Relaxed surfaces of TiPb3Mg4O12 (P1)

Miller indices refer to the conventional cell with roughly a = 5.3 Å, b = 9.2 Å, c = 5.6 Å, alpha = 74.2°, beta = 118.1°, gamma = 90.0°. A slab's termination, or an adsorbate's site, needn't be the most stable one. Unless it was free, the lattice is the bulk crystal's, which may come from another functional.

A (100) slab (12 Mg, 36 O, 9 Pb and 3 Ti atoms), relaxed in r2SCAN+rVV10 with the first 22 atoms held:
60
Lattice="5.6133 0 0 2.5144 8.8456 0 0 0 28.2325" pbc="T T F"
Pb 2.756 2.371 11.641
Mg 5.028 8.185 11.971
O 3.042 8.763 12.558
Pb 5.595 4.785 12.785
O 2.093 5.553 12.789
O 1.2 2.935 12.951
Mg 5.264 1.621 13.144
O 4.054 3.37 13.145
O 3.288 0.76 13.272
O 4.917 6.701 13.346
Pb 2.79 7.199 13.933
Mg 2.504 4.015 14.283
O 6.239 4.707 14.958
Ti 3.111 0.703 15.151
O 5.1 1.481 15.164
O 3.425 5.544 15.309
O 6.896 7.809 15.265
Mg 5.357 6.51 15.411
O 4.204 8.365 15.437
O 2.374 2.387 15.599
Pb 5.88 3.075 16.262
Mg 0.025 0.043 16.592
Mg 7.212 7.767 7.866
O 5.331 8.004 7.938
O 4.438 4.795 8.065
O 3.583 2.152 8.284
O 0.931 2.65 8.314
Pb 2.483 3.971 8.251
Mg 2.034 0.91 8.565
O 7.3 5.957 8.584
O 0.208 0.064 8.802
Pb 5.08 6.385 9.266
Mg 4.987 3.1 9.43
O 3.082 4.029 10.377
O 1.956 0.777 10.6
Ti 8.088 8.83 10.589
O 5.873 4.809 10.658
O 3.717 7.061 10.708
Mg 2.137 5.809 10.761
O 6.662 7.643 10.8
O 4.834 1.694 11.014
O 3.688 0.624 17.25
Pb 3.105 5.477 17.405
O 5.194 6.253 17.421
O 4.35 3.642 17.6
Mg 2.828 2.364 17.716
O 0.835 1.447 17.839
O 1.549 4.073 17.802
O 2.465 7.423 18.013
Pb 5.902 7.886 18.583
Mg 5.605 4.811 18.986
Ti 0.853 1.635 19.651
O 2.66 2.054 19.729
O 3.642 5.303 19.666
O 6.396 6.442 20.021
Mg 2.69 6.986 20.01
O 5.628 3.149 20.227
O 5.325 0.213 20.371
O 3.678 8.689 20.491
Pb 3.568 3.555 21.064

A (20-1) slab (16 Mg, 48 O, 12 Pb and 4 Ti atoms), relaxed in r2SCAN+rVV10 with the first 31 atoms held:
80
Lattice="9.1961 0 0 -3.0657 9.4231 0 0 0 24.8163" pbc="T T F"
O 6.331 3.171 10.411
O 0.086 7.919 10.428
Pb 4.598 0.04 11.105
Mg 7.713 1.724 11.119
Pb 1.5 2.405 11.124
Mg 4.661 4.08 11.09
Ti 7.657 4.706 11.144
Mg 1.481 6.43 11.118
Pb 4.622 7.12 11.105
Mg -1.602 8.81 11.151
O 3.203 5.519 11.783
O 6.13 5.476 11.905
O 2.815 0.818 11.957
O 0.096 0.776 12.078
O -0.121 5.506 12.108
O 6.255 0.789 12.171
O 7.726 3.238 12.646
O 1.633 7.839 12.686
O 4.378 3.156 12.864
O -1.781 7.924 12.969
O 1.617 3.202 13.076
O 4.796 7.876 13.059
Mg 3.126 8.785 13.738
Mg 3.012 1.713 13.766
Pb 6.153 2.403 13.753
Mg -0.071 4.093 13.798
Pb 3.063 4.746 13.753
Mg 6.178 6.43 13.767
Pb -0.035 7.111 13.772
Ti 6.122 9.412 13.791
O 4.734 0.801 14.431
O 7.82 2.869 7.46
O 4.33 3.268 7.58
O 2.177 7.097 7.553
O 1.643 3.406 7.686
O -1.524 7.735 7.666
O 5.092 8.13 7.705
Pb 2.937 4.899 8.342
Mg 2.955 1.961 8.43
Pb 6.094 2.545 8.419
Pb 0.248 7.152 8.433
Mg 3.229 8.586 8.412
Mg 6.29 6.535 8.505
Mg -0.1 3.884 8.559
Ti 6.005 9.31 8.708
O 4.79 0.725 8.886
O 1.448 0.859 9.348
O 7.605 0.656 9.38
O -1.512 5.364 9.397
O 1.128 5.44 9.418
O 4.665 5.634 9.378
O 3.164 3.164 10.071
O 6.245 7.956 10.051
O 2.845 7.865 10.243
O -0.269 3.164 10.387
O 7.647 0.737 14.492
O -1.434 5.524 14.606
O 1.255 5.46 14.565
O 1.444 0.773 14.689
O 4.719 5.487 14.76
O 2.707 7.713 15.385
O 6.14 7.984 15.404
O 3.135 3.177 15.472
O -0.355 3.16 15.66
O 0.101 7.85 15.823
O 6.266 3.005 15.872
Ti -1.514 4.788 16.328
Pb 4.732 0.002 16.395
Mg 7.71 1.493 16.377
Pb 1.478 2.319 16.399
Mg 4.678 4.253 16.394
Mg 1.436 6.218 16.396
Pb 4.499 7.165 16.44
Mg -1.535 8.892 16.4
O 6.131 5.494 17.05
O 2.972 0.776 17.197
O 0.251 0.901 17.233
O -0.147 5.366 17.216
O 3.256 5.666 17.169
O 6.633 0.034 17.265

A (011) slab (12 Mg, 36 O, 9 Pb and 3 Ti atoms), relaxed in r2SCAN+rVV10 with the first 22 atoms held:
60
Lattice="5.2956 0 0 -2.6316 8.9957 0 0 0 28.7209" pbc="T T F"
O -0.674 7.095 11.738
O 3.442 2.061 12.166
Pb 2.671 7.615 12.358
Mg 2.631 4.046 12.588
O 1.582 5.815 12.614
O 0.966 0.668 13.009
O -0.889 4.767 13.224
Ti 2.681 1.165 13.623
Mg 0.018 6.686 13.736
O 1.011 8.532 13.683
O 1.953 3.1 14.237
O -1.789 7.325 14.398
Pb 0.001 3.648 14.793
Mg 0.041 0.231 14.911
O 4.186 1.873 14.907
O 0.683 5.694 15.414
O 1.861 0.845 15.569
Pb 2.656 6.215 15.996
Mg 2.663 2.679 16.193
O 3.718 4.409 16.224
O 1.983 8.257 16.555
O 0.803 3.223 16.983
O 0.477 1.064 7.362
O -0.963 4.758 7.571
Pb -0.007 6.605 7.682
Mg 0.075 2.982 7.863
O 0.874 8.441 8.202
O 1.813 3.671 8.403
O -1.788 7.293 8.646
Ti 0.033 0.112 8.711
Mg 2.719 5.384 8.926
O 4.534 1.976 9.4
O 0.907 6.149 9.606
O 1.504 0.678 10.023
Pb 2.587 2.493 9.958
Mg 0.096 8.107 10.189
O 3.369 4.524 10.594
O 1.875 8.699 10.767
Pb 0.019 5.049 11.214
Mg -0.025 1.509 11.396
O 1.06 3.224 11.407
Pb 0.026 8.771 17.201
Mg 0.015 5.182 17.38
O -1.065 6.956 17.411
O 3.623 1.781 17.756
O 1.762 5.939 18.037
Ti -0.05 2.226 18.446
O 1.052 0.688 18.53
Mg 2.699 7.881 18.571
O -0.634 4.309 19.043
O 0.879 8.429 19.191
Pb 2.705 4.942 19.596
Mg 2.811 1.301 19.96
O 1.842 3.099 19.964
O 4.643 2.077 20.238
O -1.926 6.841 20.24
Mg 0.192 3.724 20.772
Pb 0.073 7.352 20.881
O 0.922 5.504 21.186
O 2.37 0.179 21.603

A (10-1) slab (12 Mg, 36 O, 9 Pb and 3 Ti atoms), relaxed in r2SCAN+rVV10 with the first 22 atoms held:
60
Lattice="5.6221 0 0 2.504 8.8486 0 0 0 28.256" pbc="T T F"
Mg 2.175 0.906 11.682
Pb 2.459 4.083 11.962
O 4.593 3.584 12.545
O 3.726 0.281 12.834
Mg 7.523 7.478 12.798
O 5.599 6.586 12.889
Pb 5.261 1.661 13.136
O 1.721 2.438 13.085
O 3.578 8.644 13.171
O 2.783 5.713 13.258
Mg 4.701 5.105 13.926
Ti 5.017 8.129 14.279
O 6.974 7.647 14.87
O 6.234 4.377 15.02
Mg 1.877 2.599 15.101
O 5.544 1.702 15.228
O 3.423 3.951 15.234
O 4.314 6.741 15.32
Pb 2.146 5.787 15.427
O 2.682 0.707 15.512
Mg 4.677 0.193 16.294
Pb 4.961 3.37 16.574
Pb 5.636 4.669 7.223
O 2.074 4.26 7.845
O 1.398 0.981 8.128
O 3.106 7.405 8.429
Mg 4.989 8.147 8.359
Pb 2.826 2.378 8.539
O 4.781 3.161 8.479
O 4.13 0.426 8.592
O 5.863 6.364 8.584
Mg 2.194 5.811 9.23
Ti 8.092 8.822 9.584
O 4.476 8.311 10.326
O 3.709 5.09 10.404
Mg 5.009 3.277 10.492
O 3.054 2.414 10.638
O 6.548 4.635 10.596
O 7.378 7.445 10.712
Pb 5.29 6.445 10.814
O 5.832 1.416 10.895
O 1.477 2.896 17.185
Mg 4.358 6.77 17.36
O 2.471 5.854 17.547
O 3.108 8.397 17.478
Pb 2.134 0.972 17.731
O 4.218 1.734 17.684
O 6.013 7.919 17.743
O 5.278 5.034 17.794
Mg 1.64 4.281 18.71
Ti 7.389 7.381 18.87
Mg 4.289 1.88 19.713
O 3.783 6.879 19.682
O 2.44 1.07 19.814
O 3.179 3.663 19.837
O 5.836 3.242 19.949
Pb 4.724 5.03 19.898
O 6.66 6.029 19.894
O 7.565 8.838 20.025
Mg 3.78 8.622 20.458
